Relaxed structures: Fm-3m Cu(100) on Immm RbO(011)

9 cells of Cu(100) on 3 of RbO(011), with [01-2] along [31-1]; the film is strained by +3.0% and −3.2% in the plane and +0.4% along its normal. The learned potential PET-MAD placed the film on the substrate, for up to three pairs of terminations. DFT then relaxed up to 6 Å on each side of the interface, with the rest of the substrate held and the rest of the film rigid, and the same atoms of each slab alone.

The interface (Cu63O24Rb24), relaxed in r2SCAN+rVV10:
111
Lattice="-6.21 -4.6033 0 6.21 -4.6033 0 0 0 43.2" pbc="T T F"
Rb -0.013 -7.579 6.718
Rb -2.083 -2.975 6.718
Rb 2.057 -2.975 6.718
O -4.156 -4.752 7.273
O -0.016 -4.752 7.273
O 4.124 -4.752 7.273
O -4.157 -3.763 8.421
O -0.017 -3.763 8.421
O 4.123 -3.763 8.421
Rb -2.082 -5.559 8.963
Rb 2.059 -5.559 8.963
Rb -0.011 -0.956 8.963
Rb -4.14 -3.698 11.284
Rb 0 -3.698 11.284
Rb 4.14 -3.698 11.284
O -2.07 -5.503 11.821
O 2.07 -5.503 11.821
O 0 -0.9 11.821
O 0 -9.127 12.977
O -2.07 -4.524 12.977
O 2.07 -4.524 12.977
Rb 0 -6.329 13.514
Rb -2.07 -1.726 13.514
Rb 2.07 -1.725 13.514
Rb 0 -9.058 15.825
Rb -2.07 -4.454 15.825
Rb 2.07 -4.454 15.825
O 0 -6.26 16.362
O -2.07 -1.656 16.362
O 2.07 -1.656 16.362
O -4.14 -5.28 17.518
O 0 -5.28 17.518
O 4.14 -5.28 17.518
Rb -2.069 -7.086 18.062
Rb 2.071 -7.086 18.064
Rb 0.001 -2.483 18.063
Rb -4.125 -5.22 20.39
Rb 0.016 -5.22 20.391
Rb 4.155 -5.22 20.39
O -2.053 -7.063 20.902
O 2.088 -7.062 20.906
O 0.017 -2.459 20.905
O -2.053 -6.046 21.957
O 2.086 -6.046 21.963
O 0.015 -1.442 21.959
Rb 0.019 -7.831 22.749
Rb -2.055 -3.225 22.745
Rb 2.092 -3.227 22.746
Cu 1.998 -7.374 25.942
Cu -0.078 -5.834 25.943
Cu 3.376 -5.327 25.932
Cu -5.59 -4.82 25.946
Cu -0.756 -2.261 25.948
Cu -1.462 -7.883 25.957
Cu -3.523 -6.348 25.955
Cu -2.142 -4.309 25.97
Cu 1.3 -3.795 25.976
Cu 0.272 -7.629 27.677
Cu -1.797 -6.098 27.69
Cu 1.654 -5.589 27.681
Cu 5.101 -5.072 27.678
Cu -3.873 -4.557 27.686
Cu -0.421 -4.049 27.692
Cu 3.031 -3.541 27.687
Cu -2.489 -2.51 27.68
Cu 0.961 -2 27.689
Cu -1.453 -7.887 29.479
Cu 1.996 -7.373 29.479
Cu -3.524 -6.351 29.48
Cu -0.072 -5.841 29.48
Cu 3.377 -5.328 29.479
Cu -5.596 -4.815 29.479
Cu -2.146 -4.304 29.48
Cu 1.306 -3.795 29.48
Cu -0.765 -2.258 29.48
Cu 0.271 -7.63 31.27
Cu -1.799 -6.095 31.27
Cu 1.651 -5.584 31.27
Cu 5.101 -5.072 31.27
Cu -3.869 -4.561 31.27
Cu -0.419 -4.049 31.27
Cu 3.031 -3.538 31.27
Cu -2.489 -2.515 31.27
Cu 0.961 -2.003 31.27
Cu -1.455 -7.885 33.031
Cu 1.995 -7.373 33.031
Cu -3.525 -6.351 33.031
Cu -0.075 -5.839 33.031
Cu 3.375 -5.327 33.031
Cu -5.595 -4.816 33.031
Cu -2.145 -4.305 33.031
Cu 1.305 -3.793 33.031
Cu -0.765 -2.259 33.031
Cu 0.269 -7.632 34.814
Cu -1.801 -6.098 34.814
Cu 1.649 -5.586 34.814
Cu 5.099 -5.075 34.814
Cu -3.871 -4.564 34.814
Cu -0.421 -4.052 34.814
Cu 3.029 -3.54 34.814
Cu -2.491 -2.518 34.814
Cu 0.959 -2.006 34.814
Cu -1.456 -7.889 36.538
Cu 1.994 -7.377 36.538
Cu -3.526 -6.354 36.538
Cu -0.076 -5.843 36.538
Cu 3.374 -5.332 36.538
Cu -5.596 -4.82 36.538
Cu -2.146 -4.309 36.538
Cu 1.304 -3.797 36.538
Cu -0.766 -2.263 36.538

The strained slab of Fm-3m Cu(100) alone (Cu63), relaxed in r2SCAN+rVV10:
63
Lattice="-6.21 -4.6033 0 6.21 -4.6033 0 0 0 24" pbc="T T F"
Cu -1.455 -7.884 6.687
Cu 1.997 -7.373 6.687
Cu -3.524 -6.351 6.687
Cu -0.073 -5.839 6.687
Cu 3.375 -5.326 6.687
Cu -5.594 -4.815 6.687
Cu -2.144 -4.305 6.687
Cu 1.306 -3.793 6.687
Cu -0.765 -2.258 6.687
Cu 0.271 -7.628 8.415
Cu -1.798 -6.094 8.415
Cu 1.651 -5.582 8.416
Cu 5.101 -5.07 8.415
Cu -3.869 -4.56 8.415
Cu -0.419 -4.048 8.415
Cu 3.031 -3.536 8.416
Cu -2.489 -2.513 8.415
Cu 0.961 -2.002 8.415
Cu -1.454 -7.883 10.211
Cu 1.997 -7.372 10.211
Cu -3.524 -6.349 10.211
Cu -0.074 -5.837 10.211
Cu 3.376 -5.326 10.211
Cu -5.594 -4.815 10.211
Cu -2.143 -4.303 10.211
Cu 1.306 -3.791 10.211
Cu -0.764 -2.257 10.211
Cu 0.272 -7.627 12.001
Cu -1.798 -6.093 12.001
Cu 1.652 -5.582 12.001
Cu 5.102 -5.07 12.001
Cu -3.868 -4.559 12.001
Cu -0.418 -4.047 12.001
Cu 3.032 -3.536 12.001
Cu -2.488 -2.513 12.001
Cu 0.962 -2.001 12.001
Cu -1.454 -7.883 13.762
Cu 1.996 -7.371 13.762
Cu -3.524 -6.348 13.762
Cu -0.074 -5.837 13.762
Cu 3.376 -5.325 13.762
Cu -5.595 -4.814 13.762
Cu -2.144 -4.302 13.762
Cu 1.305 -3.791 13.762
Cu -0.764 -2.256 13.762
Cu 0.27 -7.63 15.545
Cu -1.801 -6.096 15.545
Cu 1.65 -5.584 15.545
Cu 5.1 -5.073 15.545
Cu -3.87 -4.561 15.545
Cu -0.42 -4.05 15.545
Cu 3.03 -3.538 15.545
Cu -2.49 -2.515 15.545
Cu 0.96 -2.004 15.545
Cu -1.456 -7.887 17.269
Cu 1.994 -7.375 17.269
Cu -3.525 -6.352 17.269
Cu -0.075 -5.841 17.269
Cu 3.374 -5.329 17.269
Cu -5.596 -4.818 17.269
Cu -2.146 -4.306 17.269
Cu 1.304 -3.795 17.269
Cu -0.766 -2.26 17.269
